Relaxed structures: P63/mmc Mg(10-11) on C2/m Ga2O3(100)

2 cells of Mg(10-11) on 2 of Ga2O3(100), with [1-210] along [010]; the film is strained by −1.6% and −3.2% in the plane and +1.7% along its normal. The learned potential PET-MAD placed the film on the substrate, for up to three pairs of terminations. DFT then relaxed up to 6 Å on each side of the interface, with the rest of the substrate held and the rest of the film rigid, and the same atoms of each slab alone.

The interface (Ga32Mg20O48), relaxed in r2SCAN+rVV10:
100
Lattice="3.0397 0 0 0 11.6139 0 0 0 48" pbc="T T F"
O 1.518 1.219 7.047
O 1.518 7.026 7.047
O 1.52 4.522 7.066
O 1.52 10.329 7.066
Ga 3.038 5.777 7.324
Ga 3.038 11.584 7.324
Ga 1.519 2.866 7.925
Ga 1.519 8.673 7.925
O 3.039 2.855 8.987
O 3.039 8.661 8.987
O 0 5.8 9.215
O 0 11.607 9.215
Ga 1.52 5.769 10.229
Ga 1.52 11.575 10.229
Ga 3.038 2.958 10.935
Ga 3.038 8.765 10.935
O 1.519 1.573 11.14
O 1.518 4.153 11.07
O 1.519 7.38 11.14
O 1.518 9.96 11.07
O 0 0.141 13.047
O 0 2.749 12.959
O 0 5.948 13.047
O 0 8.556 12.959
Ga 1.52 1.353 13.127
Ga 1.52 7.16 13.127
Ga 0 4.341 13.935
Ga 0 10.148 13.935
O 1.52 4.299 14.973
O 1.52 10.106 14.973
O 1.52 1.485 15.057
O 1.52 7.292 15.057
Ga 0 1.442 16.096
Ga 0 7.249 16.096
Ga 1.52 4.431 16.904
Ga 1.52 10.237 16.904
O 0 5.643 16.984
O 0 11.45 16.984
O 0 3.035 17.072
O 0 8.842 17.072
O 1.52 4.206 18.9
O 1.52 10.013 18.9
O 1.52 1.599 18.988
O 1.52 7.406 18.988
Ga 0 2.811 19.068
Ga 0 8.618 19.068
Ga 1.52 5.799 19.876
Ga 1.52 11.606 19.876
O 0 5.756 20.915
O 0 11.563 20.915
O 0 2.942 20.998
O 0 8.749 20.998
Ga 1.52 2.9 22.037
Ga 1.52 8.707 22.037
Ga 0 0.081 22.845
Ga 0 5.888 22.845
O 1.52 1.293 22.925
O 1.52 7.1 22.925
O 1.52 4.492 23.013
O 1.52 10.299 23.013
O 0.009 11.472 24.815
O 3.029 5.662 24.875
O 3.003 8.867 24.858
O 0.041 3.105 25.029
Ga 1.492 10.063 24.95
Ga 1.55 4.302 25.099
Ga 0.073 1.44 25.779
Ga 2.953 7.286 25.768
O 1.594 1.342 26.805
O 1.431 7.329 26.801
O 1.489 10.173 26.861
O 1.581 4.453 27.136
Ga 3.009 10.118 27.87
Ga 0.062 4.298 28.209
Ga 1.628 1.309 28.703
Ga 1.354 7.316 28.744
O 0.109 2.505 28.846
O 2.865 8.655 28.957
O 0.094 11.608 28.956
O 0.004 4.713 30.038
Mg 1.53 5.683 30.835
Mg 0.142 2.925 30.965
Mg 0.325 11.47 30.997
Mg 2.311 8.677 31.096
Mg 1.865 1.252 33.27
Mg 0.469 7 33.336
Mg 1.979 4.275 33.633
Mg 0.546 10.069 33.607
Mg 0.468 2.481 35.727
Mg 1.988 8.288 35.727
Mg 0.47 5.574 36.107
Mg 1.99 11.381 36.107
Mg 1.99 3.773 38.191
Mg 0.47 9.58 38.191
Mg 0.476 1.052 38.569
Mg 1.996 6.859 38.569
Mg 0.474 5.069 40.692
Mg 1.994 10.876 40.692
Mg 2 2.369 41.006
Mg 0.48 8.176 41.006

The strained slab of P63/mmc Mg(10-11) alone (Mg20), relaxed in r2SCAN+rVV10:
20
Lattice="3.0397 0 0 0 11.6139 0 0 0 24" pbc="T T F"
Mg 1.99 5.703 6.911
Mg 0.471 11.51 6.911
Mg 0.473 3.003 7.226
Mg 1.993 8.81 7.226
Mg 1.992 1.211 9.347
Mg 0.472 7.018 9.347
Mg 1.994 4.298 9.726
Mg 0.474 10.105 9.726
Mg 0.472 2.494 11.811
Mg 1.992 8.301 11.811
Mg 0.473 5.587 12.19
Mg 1.993 11.394 12.19
Mg 1.994 3.786 14.274
Mg 0.474 9.593 14.274
Mg 0.48 1.065 14.652
Mg 2 6.872 14.652
Mg 0.478 5.082 16.776
Mg 1.997 10.889 16.776
Mg 2.004 2.383 17.089
Mg 0.484 8.19 17.089
